Relaxed structures from a DFT study of Si on As's site at the As core of the Frank partial of vacancy type in GaAs (F-43m)

They can include metastable forms and reference structures, such as a clean host or a free molecule. Learned potentials proposed many of the starting structures, and made any amorphous part.

The defect in the dipole's cell (As307Ga308Si, charge -1), relaxed in r2SCAN:
616
Lattice="21.3215 -21.2769 -1.8854 20.0624 21.2769 1.9412 0 0 16.0337" pbc="T T T"
As 23.972 -11.878 0.05
Ga 26.292 -11.042 0.028
As 26.292 -8.582 0.033
Ga 28.54 -7.616 0.007
As 33.069 -7.461 0.031
Ga 7.865 -6.629 0.044
As 28.513 -5.207 0.022
Ga 24.01 -4.542 0.041
As 7.915 -4.165 0.035
Ga 30.557 -3.883 0.035
Ga 10.28 -3.61 -0.036
Ga 3.356 -2.95 0.032
As 24.104 -2.108 0.038
Ga 29.545 -1.699 0.035
Ga 26.367 -1.223 0.022
As 3.502 -0.469 0.043
As 37.709 -0.356 0.05
As 19.103 -18.344 0.092
Ga 21.493 -17.583 0.094
As 21.585 -15.119 0.073
Ga 23.948 -14.344 0.058
Ga 16.947 -14.101 0.077
As 17.002 -11.636 0.07
Ga 19.349 -10.949 0.064
Ga 12.43 -10.399 0.078
As 19.381 -8.499 0.062
As 12.446 -7.946 0.089
Ga 21.703 -7.754 0.052
Ga 14.814 -7.387 0.058
Ga 35.272 -6.266 0.051
As 21.71 -5.308 0.052
As 14.848 -4.956 0.059
Ga 17.192 -4.325 0.065
As 35.279 -3.738 0.05
Ga 37.638 -2.853 0.056
As 17.247 -1.907 0.087
Ga 19.559 -1.171 0.067
Ga 12.684 -0.599 0.082
As 12.596 1.74 0.849
Ga 9.465 7.554 1.775
As 7.359 6.177 1.942
As 14.089 7.649 1.922
As 9.534 10.018 1.874
As 16.305 11.023 1.95
Ga 11.682 11.324 1.909
Ga 27.465 -14.289 2.026
As 27.473 -11.785 2.043
Ga 29.689 -10.629 2.012
As 29.762 -8.163 2.031
Ga 25.153 -7.766 2.039
Ga 31.893 -6.789 2.039
As 25.153 -5.314 2.041
Ga 27.412 -4.387 2.026
As 31.89 -4.277 2.04
As 4.508 -3.832 2.033
Ga 6.897 -3.145 2.036
Ga 34.055 -2.937 2.047
As 27.73 -1.954 2.03
Ga 22.996 -1.247 2.047
As 7.185 -0.647 2.003
As 34.065 -0.306 2.041
Ga 4.826 0.32 2.023
Ga 31.875 0.994 2.03
As 22.99 1.181 2.044
Ga 25.296 1.955 2.032
As 4.965 2.819 2.022
As 32.155 3.478 2.021
Ga 7.396 3.574 1.977
Ga 34.54 4.032 2.024
As 25.301 4.362 2.023
As 18.537 4.524 2.043
Ga 27.645 4.93 2.02
Ga 20.823 5.304 2.025
As 34.651 6.519 2.013
As 27.724 7.364 2.005
As 20.844 7.743 1.992
Ga 30.102 7.868 2.008
Ga 23.157 8.482 1.997
Ga 16.33 8.579 1.962
As 30.124 10.325 1.999
As 23.187 10.925 1.982
Ga 25.526 11.61 1.989
Ga 18.609 11.865 1.964
As 25.563 14.055 1.979
As 18.636 14.321 1.955
Ga 20.976 15.106 1.967
As 21.046 17.565 1.96
As 22.672 -18.408 2.107
Ga 17.936 -17.492 2.095
As 25.121 -15.151 2.068
As 18.063 -15.012 2.081
Ga 20.427 -14.28 2.077
As 20.481 -11.815 2.068
As 13.547 -11.334 2.071
Ga 22.819 -11.048 2.055
Ga 15.9 -10.715 2.073
As 22.843 -8.588 2.053
As 15.924 -8.265 2.073
As 8.958 -7.563 2.055
Ga 18.271 -7.621 2.066
Ga 11.308 -6.957 2.064
As 18.296 -5.184 2.069
As 11.324 -4.477 2.068
Ga 20.609 -4.452 2.058
Ga 13.732 -4.107 2.064
As 20.69 -2.016 2.06
As 13.703 -1.713 2.068
Ga 16.079 -1.072 2.076
Ga 38.952 0.453 2.052
As 16.251 1.319 2.086
Ga 18.517 2.094 2.06
Ga 13.979 5.254 2.134
As 11.564 4.746 2.521
As 12.736 1.503 3.379
As 10.848 6.881 3.656
Ga 12.892 8.273 3.903
As 12.889 10.708 3.922
As 15.147 14.246 3.943
As 17.502 17.597 3.949
As 19.969 20.876 3.949
Ga 26.277 -11.039 4.046
As 26.283 -8.578 4.048
As 12.449 -7.935 4.045
Ga 28.516 -7.584 4.028
As 33.074 -7.472 4.042
As 28.5 -5.185 4.038
Ga 24.014 -4.544 4.048
Ga 30.555 -3.88 4.041
As 35.279 -3.738 4.05
Ga 3.355 -2.956 4.028
Ga 29.544 -1.697 4.018
Ga 26.37 -1.229 4.045
As 3.502 -0.475 4
Ga 1.164 0.395 3.998
As 30.534 0.501 4.039
Ga 35.359 0.515 4.037
As 26.399 1.152 4.045
Ga 21.859 2.02 4.048
Ga 15.031 2.111 4.023
As 35.615 3.047 4.033
Ga 3.744 3.644 3.994
As 28.735 4.12 4.043
As 21.915 4.454 4.036
Ga 31.123 4.482 4.038
Ga 24.22 5.195 4.042
Ga 17.429 5.344 4.046
As 31.21 6.94 4.017
Ga 33.575 7.483 4.02
As 24.271 7.624 4.001
As 17.436 7.778 3.986
Ga 26.61 8.28 3.988
Ga 19.731 8.585 3.998
As 26.641 10.713 3.987
As 19.747 11.034 3.975
Ga 29.015 11.256 4
Ga 15.127 11.767 3.952
Ga 22.073 11.799 3.984
As 22.12 14.255 3.973
Ga 24.474 14.975 3.984
Ga 17.464 15.128 3.957
Ga 19.872 18.4 3.958
As 19.102 -18.344 4.105
Ga 21.49 -17.585 4.11
As 21.581 -15.121 4.086
Ga 23.941 -14.346 4.073
Ga 16.945 -14.107 4.083
As 23.963 -11.878 4.064
As 17.002 -11.641 4.075
Ga 19.349 -10.951 4.072
Ga 12.437 -10.388 4.06
As 19.382 -8.5 4.069
Ga 21.705 -7.756 4.059
Ga 14.813 -7.367 4.083
Ga 7.858 -6.629 4.059
Ga 35.273 -6.268 4.057
As 21.713 -5.31 4.06
As 14.839 -4.931 4.091
Ga 17.189 -4.322 4.074
As 7.9 -4.16 4.062
Ga 37.637 -2.852 4.063
As 24.105 -2.11 4.052
As 17.245 -1.903 4.062
Ga 19.558 -1.165 4.054
Ga 12.703 -0.78 4.13
As 37.708 -0.355 4.054
Ga 8.233 0.118 4.138
As 19.56 1.265 4.089
As 8.549 2.615 4.052
As 15.171 4.504 4.088
Ga 10.268 -3.636 4.176
Ga 11.022 3.107 4.246
As 10.347 -1.219 4.814
Ga 28.613 1.83 4.799
Ga 9.563 7.315 5.782
As 9.598 9.87 5.832
As 7.347 6.144 5.898
As 13.992 7.522 5.937
Ga 11.683 11.304 5.924
Ga 27.5 -14.316 6.046
As 27.489 -11.806 6.036
Ga 29.718 -10.673 5.957
As 29.774 -8.192 6.004
Ga 31.891 -6.786 6.038
Ga 27.411 -4.377 6.046
As 31.889 -4.271 6.046
As 4.47 -3.848 6.043
As 27.748 -1.949 6.045
As 34.125 -0.337 6.049
Ga 4.665 0.338 6.032
Ga 31.934 0.873 6.04
As 22.944 1.169 6.049
Ga 25.223 1.915 6.039
As 4.951 2.82 6
As 32.152 3.414 6.03
Ga 7.382 3.592 6.017
Ga 34.525 4.022 6.035
As 25.343 4.344 6.028
Ga 27.671 5.064 6.025
Ga 20.808 5.293 6.042
As 34.649 6.511 6.026
As 27.71 7.461 6.012
As 20.857 7.735 5.998
Ga 30.106 7.888 6.015
Ga 16.246 8.512 5.98
Ga 23.167 8.484 6.003
As 30.132 10.34 6.007
As 23.188 10.925 5.99
As 16.281 10.977 5.962
Ga 25.532 11.59 5.997
Ga 18.589 11.842 5.975
As 25.562 14.042 5.991
As 18.626 14.305 5.964
Ga 20.968 15.097 5.973
As 21.043 17.559 5.964
As 22.69 -18.406 6.117
Ga 17.932 -17.491 6.104
As 25.138 -15.151 6.076
As 18.059 -15.01 6.091
Ga 20.421 -14.278 6.087
As 20.478 -11.813 6.077
As 13.537 -11.314 6.078
Ga 22.814 -11.044 6.067
Ga 15.899 -10.728 6.079
As 22.841 -8.584 6.064
As 15.925 -8.284 6.075
Ga 25.149 -7.759 6.051
As 8.973 -7.57 6.061
Ga 18.269 -7.627 6.074
Ga 11.358 -7.088 6.077
As 25.152 -5.308 6.053
As 18.292 -5.192 6.075
As 11.411 -4.662 6.083
Ga 20.605 -4.459 6.064
Ga 13.746 -4.008 6.098
Ga 6.838 -3.162 6.065
Ga 34.07 -2.953 6.055
As 20.662 -2.025 6.065
As 13.855 -1.566 6.136
Ga 22.973 -1.258 6.054
Ga 16.204 -1.031 6.085
As 6.924 -0.636 6.086
Ga 38.959 0.451 6.061
As 16.055 1.37 6.129
Ga 18.386 2.11 6.077
As 18.509 4.536 6.07
Ga 13.895 5.071 6.073
As 12.109 3.429 6.383
As 10.382 -1.186 7.341
Ga 28.614 1.832 7.273
As 10.705 6.857 7.845
Ga 12.828 8.195 7.935
As 12.873 10.659 7.935
Ga 26.29 -11.039 8.044
As 26.291 -8.58 8.048
Ga 28.54 -7.616 8.024
As 33.069 -7.459 8.049
As 28.513 -5.206 8.039
Ga 10.28 -3.614 7.985
Ga 3.355 -2.954 8.049
Ga 26.367 -1.223 8.038
Ga 8.33 0.212 7.967
Ga 1.161 0.397 8.037
As 30.533 0.501 8.039
As 26.4 1.157 8.034
As 8.583 2.821 8.049
As 35.613 3.044 8.04
Ga 3.773 3.647 8.008
As 28.735 4.126 8.013
As 21.925 4.451 8.039
Ga 31.123 4.483 8.019
Ga 24.227 5.194 8.015
As 31.21 6.942 8.018
Ga 33.571 7.497 8.024
As 24.27 7.624 8.013
As 17.446 7.778 7.981
Ga 26.609 8.277 8.033
Ga 19.739 8.583 7.992
As 26.638 10.709 8.013
As 19.748 11.031 7.981
Ga 29.01 11.253 8.011
Ga 15.107 11.753 7.957
Ga 22.072 11.794 7.991
As 15.141 14.24 7.952
As 22.111 14.248 7.981
Ga 24.46 14.962 7.988
Ga 17.461 15.126 7.964
As 17.503 17.598 7.956
Ga 19.878 18.402 7.966
As 19.992 20.879 7.958
As 19.102 -18.343 8.108
Ga 21.491 -17.582 8.112
As 21.583 -15.118 8.09
Ga 23.944 -14.342 8.079
Ga 16.946 -14.101 8.095
As 23.97 -11.876 8.066
As 17.002 -11.636 8.087
Ga 19.349 -10.949 8.082
Ga 12.43 -10.4 8.094
As 19.381 -8.499 8.078
As 12.447 -7.946 8.106
Ga 21.703 -7.754 8.069
Ga 14.815 -7.388 8.075
Ga 7.866 -6.635 8.061
Ga 35.272 -6.266 8.068
As 21.71 -5.308 8.069
As 14.849 -4.957 8.075
Ga 24.01 -4.542 8.057
Ga 17.194 -4.326 8.082
As 7.916 -4.168 8.051
Ga 30.557 -3.882 8.052
As 35.279 -3.738 8.067
Ga 37.638 -2.853 8.073
As 24.104 -2.107 8.055
As 17.247 -1.908 8.103
Ga 29.545 -1.699 8.052
Ga 19.56 -1.172 8.083
Ga 12.704 -0.596 8.107
As 3.495 -0.47 8.062
As 37.708 -0.356 8.067
Ga 35.359 0.513 8.062
As 19.568 1.259 8.051
Ga 21.864 2.017 8.055
As 15.111 4.521 8.117
Ga 17.385 5.348 8.079
Ga 14.956 2.117 8.23
Ga 10.735 4.347 8.165
As 12.604 1.733 8.887
Ga 9.473 7.56 9.807
As 14.091 7.653 9.941
As 9.533 10.023 9.894
Ga 11.684 11.327 9.929
Ga 29.689 -10.627 10.034
As 29.762 -8.162 10.048
Ga 27.412 -4.386 10.043
As 27.729 -1.954 10.046
As 7.174 -0.65 10.046
Ga 4.814 0.318 10.042
Ga 31.874 0.994 10.047
Ga 25.297 1.956 10.049
As 4.97 2.819 10.031
As 32.154 3.478 10.039
Ga 7.386 3.598 10.045
Ga 34.539 4.032 10.041
As 25.301 4.363 10.04
Ga 27.646 4.93 10.037
Ga 20.827 5.304 10.041
As 7.359 6.181 9.957
As 34.651 6.519 10.03
As 27.724 7.363 10.022
As 20.845 7.744 10.009
Ga 30.102 7.868 10.025
Ga 23.159 8.483 10.013
Ga 16.334 8.581 9.98
As 30.124 10.324 10.016
As 23.187 10.926 9.999
As 16.306 11.024 9.967
Ga 25.527 11.609 10.006
Ga 18.61 11.865 9.981
As 25.563 14.055 9.996
As 18.636 14.321 9.972
Ga 20.976 15.105 9.984
As 21.044 17.564 9.977
As 22.676 -18.408 10.119
Ga 17.937 -17.492 10.112
As 25.121 -15.15 10.084
As 18.063 -15.012 10.098
Ga 20.427 -14.28 10.096
Ga 27.464 -14.286 10.056
As 20.481 -11.815 10.085
As 27.473 -11.783 10.054
As 13.548 -11.335 10.087
Ga 22.819 -11.047 10.074
Ga 15.9 -10.715 10.091
As 22.843 -8.588 10.07
As 15.924 -8.265 10.09
Ga 25.153 -7.766 10.056
As 8.959 -7.563 10.073
Ga 18.271 -7.622 10.084
Ga 11.309 -6.959 10.081
Ga 31.893 -6.789 10.058
As 25.152 -5.314 10.058
As 18.297 -5.185 10.086
As 11.325 -4.478 10.087
Ga 20.61 -4.453 10.076
As 31.89 -4.276 10.057
Ga 13.734 -4.112 10.081
As 4.506 -3.833 10.051
Ga 6.897 -3.16 10.054
Ga 34.055 -2.938 10.065
As 20.691 -2.016 10.077
As 13.709 -1.719 10.089
Ga 22.996 -1.247 10.064
Ga 16.084 -1.074 10.095
As 34.065 -0.306 10.058
Ga 38.951 0.453 10.069
As 22.99 1.181 10.06
As 16.258 1.317 10.107
Ga 18.523 2.094 10.077
As 18.541 4.524 10.058
Ga 13.992 5.259 10.144
As 11.572 4.739 10.56
As 12.747 1.496 11.4
As 10.845 6.877 11.687
Ga 12.892 8.272 11.924
As 12.889 10.707 11.941
Ga 28.516 -7.583 12.045
Ga 3.357 -2.956 12.049
Ga 29.544 -1.697 12.036
As 3.504 -0.475 12.023
Ga 1.166 0.396 12.015
Ga 15.039 2.113 12.041
As 35.615 3.048 12.05
Ga 3.751 3.645 12.022
As 31.21 6.94 12.035
Ga 33.575 7.483 12.037
As 24.272 7.625 12.018
As 17.438 7.779 12.004
Ga 26.611 8.28 12.005
Ga 19.733 8.586 12.015
As 26.642 10.713 12.004
As 19.748 11.035 11.992
Ga 29.016 11.255 12.018
Ga 15.127 11.767 11.969
Ga 22.074 11.799 12.001
As 15.147 14.247 11.961
As 22.12 14.255 11.991
Ga 24.474 14.973 12.002
Ga 17.464 15.128 11.974
As 17.502 17.597 11.966
Ga 19.872 18.399 11.976
As 19.968 20.876 11.968
As 19.105 -18.344 12.12
Ga 21.495 -17.587 12.126
As 21.584 -15.122 12.103
Ga 23.945 -14.348 12.095
Ga 16.945 -14.107 12.1
As 23.964 -11.88 12.08
As 17.002 -11.641 12.092
Ga 19.35 -10.951 12.09
Ga 26.279 -11.041 12.063
Ga 12.437 -10.389 12.076
As 26.283 -8.579 12.063
As 19.382 -8.5 12.086
As 12.449 -7.936 12.061
Ga 21.705 -7.756 12.076
As 33.075 -7.473 12.06
Ga 14.814 -7.368 12.1
Ga 7.859 -6.628 12.078
Ga 35.273 -6.268 12.075
As 21.713 -5.31 12.077
As 28.499 -5.184 12.054
As 14.84 -4.933 12.109
Ga 24.014 -4.544 12.065
Ga 17.19 -4.323 12.091
As 7.901 -4.158 12.084
Ga 30.555 -3.88 12.059
As 35.28 -3.739 12.067
Ga 37.637 -2.852 12.081
As 24.106 -2.11 12.069
As 17.249 -1.905 12.08
Ga 19.56 -1.165 12.071
Ga 26.37 -1.229 12.062
As 37.708 -0.355 12.072
As 30.534 0.501 12.056
Ga 35.359 0.515 12.054
As 26.399 1.152 12.062
As 19.563 1.265 12.107
Ga 21.861 2.02 12.065
As 8.551 2.618 12.066
As 28.735 4.12 12.06
As 15.177 4.505 12.101
As 21.915 4.454 12.054
Ga 31.123 4.482 12.055
Ga 24.221 5.195 12.06
Ga 17.434 5.345 12.06
Ga 10.27 -3.636 12.194
Ga 12.707 -0.788 12.15
Ga 8.239 0.12 12.179
Ga 11.029 3.084 12.281
As 10.354 -1.222 12.836
Ga 28.613 1.83 12.817
Ga 9.552 7.317 13.821
As 7.345 6.144 13.908
As 9.6 9.872 13.851
Ga 11.682 11.304 13.944
Ga 29.717 -10.671 13.975
As 29.775 -8.19 14.021
Ga 4.684 0.341 14.049
As 4.96 2.822 14.011
As 32.152 3.414 14.047
As 25.342 4.344 14.045
Ga 27.671 5.064 14.042
As 34.649 6.511 14.043
As 13.993 7.524 13.956
As 27.71 7.461 14.029
As 20.857 7.736 14.015
Ga 30.106 7.888 14.032
Ga 16.244 8.514 13.997
Ga 23.167 8.484 14.02
As 30.132 10.34 14.025
As 23.188 10.925 14.007
As 16.281 10.978 13.979
Ga 25.532 11.59 14.014
Ga 18.589 11.843 13.992
As 25.563 14.042 14.009
As 18.626 14.306 13.981
Ga 20.969 15.098 13.991
As 21.044 17.559 13.981
As 22.692 -18.406 14.133
Ga 17.934 -17.491 14.12
As 25.144 -15.156 14.093
As 18.06 -15.01 14.107
Ga 20.423 -14.279 14.104
Ga 27.508 -14.317 14.064
As 20.479 -11.814 14.094
As 27.489 -11.805 14.053
As 13.537 -11.313 14.095
Ga 22.816 -11.045 14.084
Ga 15.899 -10.728 14.096
As 22.842 -8.585 14.081
As 15.925 -8.284 14.093
Ga 25.151 -7.761 14.069
As 8.973 -7.57 14.08
Ga 18.269 -7.626 14.091
Ga 11.359 -7.089 14.092
Ga 31.891 -6.786 14.055
As 25.153 -5.31 14.07
As 18.292 -5.192 14.092
As 11.411 -4.665 14.099
Ga 20.605 -4.459 14.081
Ga 27.411 -4.378 14.063
As 31.889 -4.271 14.063
Ga 13.745 -4.008 14.115
As 4.474 -3.846 14.061
Ga 6.84 -3.146 14.085
Ga 34.07 -2.953 14.072
As 20.662 -2.024 14.083
As 27.748 -1.949 14.062
Ga 22.973 -1.258 14.071
Ga 16.205 -1.031 14.101
As 6.943 -0.63 14.131
As 34.125 -0.337 14.066
Ga 38.961 0.451 14.078
Ga 31.934 0.873 14.057
As 22.945 1.169 14.067
As 16.058 1.371 14.146
Ga 25.223 1.915 14.056
Ga 18.388 2.111 14.094
Ga 7.412 3.581 14.091
Ga 34.525 4.022 14.052
As 18.508 4.537 14.087
Ga 13.901 5.073 14.085
Ga 20.806 5.293 14.059
As 13.859 -1.567 14.156
As 12.115 3.454 14.406
Ga 28.614 1.832 15.29
As 10.37 -1.191 15.362
As 10.706 6.815 15.864
Ga 8.376 0.33 15.982
Ga 3.78 3.638 16.022
As 28.735 4.126 16.03
Ga 31.123 4.483 16.036
Ga 24.225 5.194 16.032
As 31.21 6.942 16.035
Ga 33.571 7.498 16.041
As 24.269 7.624 16.03
As 17.445 7.779 15.998
Ga 12.81 8.177 15.953
Ga 19.737 8.584 16.009
As 12.871 10.647 15.951
As 26.638 10.709 16.03
As 19.748 11.032 15.998
Ga 29.01 11.254 16.028
Ga 15.103 11.748 15.974
Ga 22.072 11.795 16.008
As 15.14 14.238 15.969
As 22.111 14.249 15.998
Ga 24.461 14.965 16.006
Ga 17.46 15.125 15.981
As 17.503 17.597 15.973
Ga 19.878 18.402 15.984
As 19.994 20.879 15.976
Ga 1.167 0.398 16.053
As 30.533 0.501 16.055
Ga 35.36 0.513 16.079
As 26.4 1.157 16.051
As 19.567 1.26 16.069
Ga 21.863 2.018 16.072
Si 8.577 2.844 16.072
As 35.615 3.045 16.056
As 15.108 4.526 16.137
As 21.922 4.452 16.057
Ga 17.381 5.348 16.097
Ga 26.608 8.277 16.05
Ga 14.949 2.122 16.24
Ga 10.627 4.274 16.166
